Relaxed crystal structures

HfCrSi (Pnma), no spin, relaxed in r2SCAN:
{"group": "Pnma", "cell": {"a": 6.686, "b": 3.43, "c": 7.836}, "sites": [["Hf", "4c", 0.0443, 0.25, 0.1694], ["Cr", "4c", 0.125, 0.25, 0.5598], ["Si", "4c", 0.2592, 0.25, 0.8678]]}

Ti2CrPd (P4/mmm), relaxed in r2SCAN:
{"group": "P4/mmm", "cell": {"a": 3.077, "c": 6.211}, "sites": [["Ti", "2g", 0, 0, 0.2321], ["Cr", "1c", 0.5, 0.5, 0], ["Pd", "1d", 0.5, 0.5, 0.5]]}

Ti2CrPd (Fm-3m), relaxed in r2SCAN:
{"group": "Fm-3m", "cell": {"a": 6.145}, "sites": [["Ti", "8c", 0.25, 0.25, 0.25], ["Cr", "4a", 0, 0, 0], ["Pd", "4b", 0.5, 0.5, 0.5]]}

Zr4Cr4Si7 (I4/mmm), relaxed in r2SCAN:
{"group": "I4/mmm", "cell": {"a": 13.378, "c": 5.129}, "sites": [["Zr", "8h", 0.3636, 0.3636, 0], ["Zr", "8i", 0.1944, 0, 0], ["Cr", "16k", 0.1479, 0.6479, 0.25], ["Si", "4e", 0, 0, 0.2494], ["Si", "8h", 0.2056, 0.2056, 0], ["Si", "8i", 0.4113, 0, 0], ["Si", "8j", 0.2115, 0.5, 0]]}

Zr4Cr4Si7 (I4/mmm), no spin, relaxed in r2SCAN:
{"group": "I4/mmm", "cell": {"a": 13.304, "c": 5.035}, "sites": [["Zr", "8h", 0.3615, 0.3615, 0], ["Zr", "8i", 0.1985, 0, 0], ["Cr", "16k", 0.1474, 0.6474, 0.25], ["Si", "4e", 0, 0, 0.2489], ["Si", "8h", 0.2101, 0.2101, 0], ["Si", "8i", 0.4098, 0, 0], ["Si", "8j", 0.2052, 0.5, 0]]}

Cr5Si (Cmmm), relaxed in PBEsol:
{"group": "Cmmm", "cell": {"a": 3.962, "b": 8.475, "c": 3.986}, "sites": [["Cr", "2a", 0, 0, 0], ["Cr", "4i", 0, 0.3291, 0], ["Cr", "4j", 0, 0.1748, 0.5], ["Si", "2c", 0.5, 0, 0.5]]}
